Relaxed structures from a DFT study of MoON adsorbed on Mo/N-terminated β-Mo2N(001)

They can include metastable forms and reference structures, such as a clean host or a free molecule. Learned potentials proposed many of the starting structures, and made any amorphous part.

A slab (Mo73N37O), relaxed in rev-vdW-DF2 with the first 72 atoms held:
111
Lattice="12.0037 0 0 -3.0009 9.0027 0 0 0 27.5" pbc="T T F"
Mo 1.511 1.5 6
Mo 7.512 1.5 6
Mo -1.49 4.501 6
Mo 4.511 4.501 6
Mo 1.51 7.502 6
Mo 7.512 7.502 6
N 0.01 0 6.094
N 6.012 0 6.094
N 3.011 3.001 6.094
N 9.013 3.001 6.094
N 0.01 6.002 6.094
N 6.012 6.002 6.094
Mo 4.511 1.5 6.189
Mo 10.513 1.5 6.189
Mo 1.511 4.501 6.189
Mo 7.512 4.501 6.189
Mo -1.49 7.502 6.189
Mo 4.511 7.502 6.189
Mo 3.011 0 7.997
Mo 9.013 0 7.997
Mo 0.01 3.001 7.997
Mo 6.012 3.001 7.997
Mo 3.011 6.002 7.997
Mo 9.013 6.002 7.997
N 1.511 1.5 8.091
N 7.512 1.5 8.091
N -1.49 4.501 8.091
N 4.511 4.501 8.091
N 1.51 7.502 8.091
N 7.512 7.502 8.091
Mo 0.01 0 8.185
Mo 6.012 0 8.185
Mo 3.011 3.001 8.185
Mo 9.013 3.001 8.185
Mo 0.01 6.002 8.185
Mo 6.012 6.002 8.185
Mo 4.511 1.5 9.993
Mo 10.513 1.5 9.993
Mo 1.511 4.501 9.993
Mo 7.512 4.501 9.993
Mo -1.49 7.502 9.993
Mo 4.511 7.502 9.993
N 3.011 0 10.088
N 9.013 0 10.088
N 0.01 3.001 10.088
N 6.012 3.001 10.088
N 3.011 6.002 10.088
N 9.013 6.002 10.088
Mo 1.511 1.5 10.182
Mo 7.512 1.5 10.182
Mo -1.49 4.501 10.182
Mo 4.511 4.501 10.182
Mo 1.51 7.502 10.182
Mo 7.512 7.502 10.182
Mo 0.01 0 11.99
Mo 6.012 0 11.99
Mo 3.011 3.001 11.99
Mo 9.013 3.001 11.99
Mo 0.01 6.002 11.99
Mo 6.012 6.002 11.99
N 4.511 1.5 12.084
N 10.513 1.5 12.084
N 1.511 4.501 12.084
N 7.512 4.501 12.084
N -1.49 7.502 12.084
N 4.511 7.502 12.084
Mo 3.011 0 12.179
Mo 9.013 0 12.179
Mo 0.01 3.001 12.179
Mo 6.012 3.001 12.179
Mo 3.011 6.002 12.179
Mo 9.013 6.002 12.179
Mo 7.522 1.489 14.012
N 9.012 2.998 14.044
N -2.987 9.002 14.044
N 3.011 8.992 14.039
Mo 1.522 1.496 14.069
N 3.005 3.017 14.071
N -0.004 6.009 14.066
N 6.026 5.994 14.064
Mo 4.492 1.453 14.246
Mo 4.471 4.493 14.18
Mo 10.481 4.522 14.165
Mo 7.573 4.556 14.232
Mo 1.52 7.526 14.166
Mo 7.528 7.504 14.171
Mo 10.502 1.492 14.251
Mo 1.531 4.526 14.265
Mo -1.525 7.479 14.256
Mo 4.508 7.466 14.258
Mo 9.007 0.009 15.949
Mo -0.016 3.022 15.946
Mo 9.08 3.043 16.043
Mo 3.01 6.006 16.003
Mo 9.008 6.014 15.987
Mo 8.939 8.968 16.041
Mo 3.018 0.122 16.076
N 1.365 1.532 16.132
N 7.6 1.507 16.102
Mo 3.147 2.918 16.143
Mo 6.036 2.956 16.065
Mo 0.027 5.996 16.054
Mo 6.021 5.979 16.052
Mo 2.96 8.977 16.151
N 4.503 4.564 16.334
N 1.474 7.492 16.326
N -1.486 4.558 16.36
N 7.486 7.468 16.363
N 3.407 1.494 17.623
Mo 5.171 1.682 18.049
O 6.201 0.157 18.153

A slab (Mo73N37O), relaxed in rev-vdW-DF2 with the first 72 atoms held:
111
Lattice="12.0037 0 0 -3.0009 9.0027 0 0 0 27.5" pbc="T T F"
Mo 1.511 1.5 6
Mo 7.512 1.5 6
Mo -1.49 4.501 6
Mo 4.511 4.501 6
Mo 1.51 7.502 6
Mo 7.512 7.502 6
N 0.01 0 6.094
N 6.012 0 6.094
N 3.011 3.001 6.094
N 9.013 3.001 6.094
N 0.01 6.002 6.094
N 6.012 6.002 6.094
Mo 4.511 1.5 6.189
Mo 10.513 1.5 6.189
Mo 1.511 4.501 6.189
Mo 7.512 4.501 6.189
Mo -1.49 7.502 6.189
Mo 4.511 7.502 6.189
Mo 3.011 0 7.997
Mo 9.013 0 7.997
Mo 0.01 3.001 7.997
Mo 6.012 3.001 7.997
Mo 3.011 6.002 7.997
Mo 9.013 6.002 7.997
N 1.511 1.5 8.091
N 7.512 1.5 8.091
N -1.49 4.501 8.091
N 4.511 4.501 8.091
N 1.51 7.502 8.091
N 7.512 7.502 8.091
Mo 0.01 0 8.185
Mo 6.012 0 8.185
Mo 3.011 3.001 8.185
Mo 9.013 3.001 8.185
Mo 0.01 6.002 8.185
Mo 6.012 6.002 8.185
Mo 4.511 1.5 9.993
Mo 10.513 1.5 9.993
Mo 1.511 4.501 9.993
Mo 7.512 4.501 9.993
Mo -1.49 7.502 9.993
Mo 4.511 7.502 9.993
N 3.011 0 10.088
N 9.013 0 10.088
N 0.01 3.001 10.088
N 6.012 3.001 10.088
N 3.011 6.002 10.088
N 9.013 6.002 10.088
Mo 1.511 1.5 10.182
Mo 7.512 1.5 10.182
Mo -1.49 4.501 10.182
Mo 4.511 4.501 10.182
Mo 1.51 7.502 10.182
Mo 7.512 7.502 10.182
Mo 0.01 0 11.99
Mo 6.012 0 11.99
Mo 3.011 3.001 11.99
Mo 9.013 3.001 11.99
Mo 0.01 6.002 11.99
Mo 6.012 6.002 11.99
N 4.511 1.5 12.084
N 10.513 1.5 12.084
N 1.511 4.501 12.084
N 7.512 4.501 12.084
N -1.49 7.502 12.084
N 4.511 7.502 12.084
Mo 3.011 0 12.178
Mo 9.013 0 12.178
Mo 0.01 3.001 12.178
Mo 6.012 3.001 12.178
Mo 3.011 6.002 12.178
Mo 9.013 6.002 12.178
N 5.993 0.013 14.04
Mo 7.528 1.482 14.021
N 3.014 3.004 14.047
N 0.026 6.013 14.045
N 5.999 6.021 14.036
N 9.015 3 14.077
Mo -1.498 4.519 14.089
Mo 4.5 4.521 14.053
N -2.971 8.998 14.058
Mo 4.439 1.439 14.228
Mo 1.53 1.495 14.169
Mo 7.545 4.529 14.236
Mo 1.502 7.516 14.167
Mo 7.514 7.471 14.16
Mo 10.48 1.497 14.252
Mo 1.524 4.513 14.259
Mo -1.468 7.524 14.253
Mo 4.511 7.51 14.261
Mo 0.023 3.004 15.942
Mo 2.998 0.005 15.984
Mo 9.005 0.029 15.95
Mo 11.984 0.018 16.042
Mo 2.964 2.97 16.046
Mo 8.951 5.913 16.028
Mo 0.03 6.002 16.041
Mo 3.009 5.993 15.961
Mo 2.971 8.969 16.035
N 7.492 1.442 16.139
Mo 6.082 3.083 16.088
N -1.446 4.498 16.209
N 4.448 4.507 16.159
Mo 6.09 6.019 16.164
N 1.483 7.503 16.348
N 7.537 7.542 16.296
N 1.488 1.48 16.356
Mo 9.004 3.038 16.35
Mo 7.142 4.243 17.958
N 8.752 3.237 18.158
O 6.153 5.826 18.158

A slab (Mo73N37O), relaxed in rev-vdW-DF2 with the first 72 atoms held:
111
Lattice="12.0037 0 0 -3.0009 9.0027 0 0 0 27.5" pbc="T T F"
Mo 1.511 1.5 6
Mo 7.512 1.5 6
Mo -1.49 4.501 6
Mo 4.511 4.501 6
Mo 1.51 7.502 6
Mo 7.512 7.502 6
N 0.01 0 6.094
N 6.012 0 6.094
N 3.011 3.001 6.094
N 9.013 3.001 6.094
N 0.01 6.002 6.094
N 6.012 6.002 6.094
Mo 4.511 1.5 6.189
Mo 10.513 1.5 6.189
Mo 1.511 4.501 6.189
Mo 7.512 4.501 6.189
Mo -1.49 7.502 6.189
Mo 4.511 7.502 6.189
Mo 3.011 0 7.997
Mo 9.013 0 7.997
Mo 0.01 3.001 7.997
Mo 6.012 3.001 7.997
Mo 3.011 6.002 7.997
Mo 9.013 6.002 7.997
N 1.511 1.5 8.091
N 7.512 1.5 8.091
N -1.49 4.501 8.091
N 4.511 4.501 8.091
N 1.51 7.502 8.091
N 7.512 7.502 8.091
Mo 0.01 0 8.185
Mo 6.012 0 8.185
Mo 3.011 3.001 8.185
Mo 9.013 3.001 8.185
Mo 0.01 6.002 8.185
Mo 6.012 6.002 8.185
Mo 4.511 1.5 9.993
Mo 10.513 1.5 9.993
Mo 1.511 4.501 9.993
Mo 7.512 4.501 9.993
Mo -1.49 7.502 9.993
Mo 4.511 7.502 9.993
N 3.011 0 10.088
N 9.013 0 10.088
N 0.01 3.001 10.088
N 6.012 3.001 10.088
N 3.011 6.002 10.088
N 9.013 6.002 10.088
Mo 1.511 1.5 10.182
Mo 7.512 1.5 10.182
Mo -1.49 4.501 10.182
Mo 4.511 4.501 10.182
Mo 1.51 7.502 10.182
Mo 7.512 7.502 10.182
Mo 0.01 0 11.99
Mo 6.012 0 11.99
Mo 3.011 3.001 11.99
Mo 9.013 3.001 11.99
Mo 0.01 6.002 11.99
Mo 6.012 6.002 11.99
N 4.511 1.5 12.084
N 10.513 1.5 12.084
N 1.511 4.501 12.084
N 7.512 4.501 12.084
N -1.49 7.502 12.084
N 4.511 7.502 12.084
Mo 3.011 0 12.178
Mo 9.013 0 12.178
Mo 0.01 3.001 12.178
Mo 6.012 3.001 12.178
Mo 3.011 6.002 12.178
Mo 9.013 6.002 12.178
N 2.994 2.995 14.036
N -0.013 6.031 14.041
N 0.001 0.003 14.062
Mo 7.542 1.433 14.126
N 9.025 3.007 14.056
Mo 4.507 4.471 14.15
N 6.016 5.988 14.05
Mo 1.501 7.517 14.082
N 3.015 8.994 14.09
Mo 1.533 1.489 14.151
Mo -1.49 4.517 14.162
Mo 1.496 4.53 14.231
Mo 7.567 4.564 14.229
Mo 7.528 7.482 14.163
Mo 4.494 1.499 14.254
Mo 10.494 1.487 14.259
Mo -1.54 7.469 14.255
Mo 4.515 7.512 14.256
Mo 6.071 3.028 15.946
Mo -0.018 2.994 15.974
Mo 9.002 2.998 16.045
Mo -0.031 5.933 16.039
Mo 3.026 5.963 15.965
Mo 5.989 6.041 16.039
Mo 9.03 6.01 15.993
Mo 6.023 8.991 15.987
Mo 2.855 3.042 16.081
N 1.523 7.358 16.138
Mo -2.997 8.995 16.055
Mo 3.13 0.059 16.151
Mo 5.94 0.164 16.174
N 1.437 1.487 16.312
N 7.596 1.474 16.297
N 4.533 4.497 16.302
N 7.526 7.477 16.346
N 10.477 4.476 16.355
N 4.503 0.404 17.611
Mo 4.58 2.282 17.873
O 4.684 2.994 19.432

A slab (Mo73N37O), relaxed in rev-vdW-DF2 with the first 72 atoms held:
111
Lattice="12.0037 0 0 -3.0009 9.0027 0 0 0 27.5" pbc="T T F"
Mo 1.511 1.5 6
Mo 7.512 1.5 6
Mo -1.49 4.501 6
Mo 4.511 4.501 6
Mo 1.51 7.502 6
Mo 7.512 7.502 6
N 0.01 0 6.094
N 6.012 0 6.094
N 3.011 3.001 6.094
N 9.013 3.001 6.094
N 0.01 6.002 6.094
N 6.012 6.002 6.094
Mo 4.511 1.5 6.189
Mo 10.513 1.5 6.189
Mo 1.511 4.501 6.189
Mo 7.512 4.501 6.189
Mo -1.49 7.502 6.189
Mo 4.511 7.502 6.189
Mo 3.011 0 7.997
Mo 9.013 0 7.997
Mo 0.01 3.001 7.997
Mo 6.012 3.001 7.997
Mo 3.011 6.002 7.997
Mo 9.013 6.002 7.997
N 1.511 1.5 8.091
N 7.512 1.5 8.091
N -1.49 4.501 8.091
N 4.511 4.501 8.091
N 1.51 7.502 8.091
N 7.512 7.502 8.091
Mo 0.01 0 8.185
Mo 6.012 0 8.185
Mo 3.011 3.001 8.185
Mo 9.013 3.001 8.185
Mo 0.01 6.002 8.185
Mo 6.012 6.002 8.185
Mo 4.511 1.5 9.993
Mo 10.513 1.5 9.993
Mo 1.511 4.501 9.993
Mo 7.512 4.501 9.993
Mo -1.49 7.502 9.993
Mo 4.511 7.502 9.993
N 3.011 0 10.088
N 9.013 0 10.088
N 0.01 3.001 10.088
N 6.012 3.001 10.088
N 3.011 6.002 10.088
N 9.013 6.002 10.088
Mo 1.511 1.5 10.182
Mo 7.512 1.5 10.182
Mo -1.49 4.501 10.182
Mo 4.511 4.501 10.182
Mo 1.51 7.502 10.182
Mo 7.512 7.502 10.182
Mo 0.01 0 11.99
Mo 6.012 0 11.99
Mo 3.011 3.001 11.99
Mo 9.013 3.001 11.99
Mo 0.01 6.002 11.99
Mo 6.012 6.002 11.99
N 4.511 1.5 12.084
N 10.513 1.5 12.084
N 1.511 4.501 12.084
N 7.512 4.501 12.084
N -1.49 7.502 12.084
N 4.511 7.502 12.084
Mo 3.011 0 12.178
Mo 9.013 0 12.178
Mo 0.01 3.001 12.178
Mo 6.012 3.001 12.178
Mo 3.011 6.002 12.178
Mo 9.013 6.002 12.178
N 3.001 3.006 14.045
N 9.015 3.023 14.034
N 0.017 0.002 14.091
N 6.012 0.013 14.053
Mo 1.506 1.504 14.083
N 0.021 6.002 14.059
N 5.987 6.014 14.055
Mo 7.561 7.495 14.124
Mo 7.524 1.521 14.15
Mo -1.475 4.476 14.154
Mo 4.5 4.496 14.166
Mo 7.496 4.53 14.235
Mo 1.542 7.478 14.16
Mo 4.444 7.457 14.232
Mo 4.501 1.498 14.256
Mo 10.509 1.52 14.254
Mo 1.551 4.541 14.251
Mo -1.497 7.5 14.257
Mo 5.959 0.016 16.046
Mo 6.016 2.988 15.983
Mo 3.057 3.052 16.044
Mo 3.013 5.987 15.995
Mo 6.027 5.988 16.043
Mo 9.033 6.044 15.989
Mo 0.04 8.978 15.96
Mo 5.974 8.964 15.955
N 1.657 1.473 16.141
Mo 8.991 3.144 16.084
Mo 0 6.014 16.05
Mo 11.851 0.072 16.177
Mo -0.043 2.877 16.15
N 7.477 1.509 16.292
N -1.466 4.559 16.322
N 7.511 7.435 16.299
N 1.538 7.468 16.347
N 4.543 4.523 16.352
N -0.386 1.502 17.615
Mo 9.741 1.43 17.892
O 9.028 1.331 19.45

A slab (Mo73N37O), relaxed in rev-vdW-DF2 with the first 72 atoms held:
111
Lattice="12.0037 0 0 -3.0009 9.0027 0 0 0 27.5" pbc="T T F"
Mo 1.511 1.5 6
Mo 7.512 1.5 6
Mo -1.49 4.501 6
Mo 4.511 4.501 6
Mo 1.51 7.502 6
Mo 7.512 7.502 6
N 0.01 0 6.094
N 6.012 0 6.094
N 3.011 3.001 6.094
N 9.013 3.001 6.094
N 0.01 6.002 6.094
N 6.012 6.002 6.094
Mo 4.511 1.5 6.189
Mo 10.513 1.5 6.189
Mo 1.511 4.501 6.189
Mo 7.512 4.501 6.189
Mo -1.49 7.502 6.189
Mo 4.511 7.502 6.189
Mo 3.011 0 7.997
Mo 9.013 0 7.997
Mo 0.01 3.001 7.997
Mo 6.012 3.001 7.997
Mo 3.011 6.002 7.997
Mo 9.013 6.002 7.997
N 1.511 1.5 8.091
N 7.512 1.5 8.091
N -1.49 4.501 8.091
N 4.511 4.501 8.091
N 1.51 7.502 8.091
N 7.512 7.502 8.091
Mo 0.01 0 8.185
Mo 6.012 0 8.185
Mo 3.011 3.001 8.185
Mo 9.013 3.001 8.185
Mo 0.01 6.002 8.185
Mo 6.012 6.002 8.185
Mo 4.511 1.5 9.993
Mo 10.513 1.5 9.993
Mo 1.511 4.501 9.993
Mo 7.512 4.501 9.993
Mo -1.49 7.502 9.993
Mo 4.511 7.502 9.993
N 3.011 0 10.088
N 9.013 0 10.088
N 0.01 3.001 10.088
N 6.012 3.001 10.088
N 3.011 6.002 10.088
N 9.013 6.002 10.088
Mo 1.511 1.5 10.182
Mo 7.512 1.5 10.182
Mo -1.49 4.501 10.182
Mo 4.511 4.501 10.182
Mo 1.51 7.502 10.182
Mo 7.512 7.502 10.182
Mo 0.01 0 11.99
Mo 6.012 0 11.99
Mo 3.011 3.001 11.99
Mo 9.013 3.001 11.99
Mo 0.01 6.002 11.99
Mo 6.012 6.002 11.99
N 4.511 1.5 12.084
N 10.513 1.5 12.084
N 1.511 4.501 12.084
N 7.512 4.501 12.084
N -1.49 7.502 12.084
N 4.511 7.502 12.084
Mo 3.011 0 12.178
Mo 9.013 0 12.178
Mo 0.01 3.001 12.178
Mo 6.012 3.001 12.178
Mo 3.011 6.002 12.178
Mo 9.013 6.002 12.178
N 6.016 0.001 14.046
N 3.006 3 14.045
N 9.011 3.012 14.025
Mo 1.5 1.501 14.073
Mo 7.524 1.522 14.115
N 0.016 5.993 14.062
N 5.995 6.013 14.057
N -2.989 8.987 14.06
Mo 4.512 1.5 14.249
Mo 10.513 1.517 14.25
Mo 1.545 4.529 14.249
Mo 4.498 4.505 14.166
Mo 10.511 4.464 14.163
Mo 1.527 7.483 14.162
Mo 4.463 7.469 14.243
Mo 7.542 7.523 14.17
Mo 7.515 4.537 14.254
Mo -1.512 7.483 14.271
Mo 5.953 0 16.039
Mo 3.086 3.047 16.042
Mo 5.992 3.013 15.972
Mo 3.002 5.997 15.978
Mo 6.024 6.008 16.041
Mo 8.995 5.98 16.008
Mo 0.035 8.973 15.954
Mo 11.952 0.097 16.14
N 1.671 1.491 16.128
Mo -0.031 2.868 16.115
Mo 9.056 2.996 16.148
Mo 0.002 6.009 16.054
Mo 5.961 8.994 16.088
N 7.407 1.535 16.208
N -1.473 4.539 16.318
N 7.541 7.474 16.311
N 4.533 4.558 16.364
N 1.521 7.469 16.357
N -0.281 1.489 17.688
Mo 9.944 1.584 18.044
O 8.883 0.076 18.1
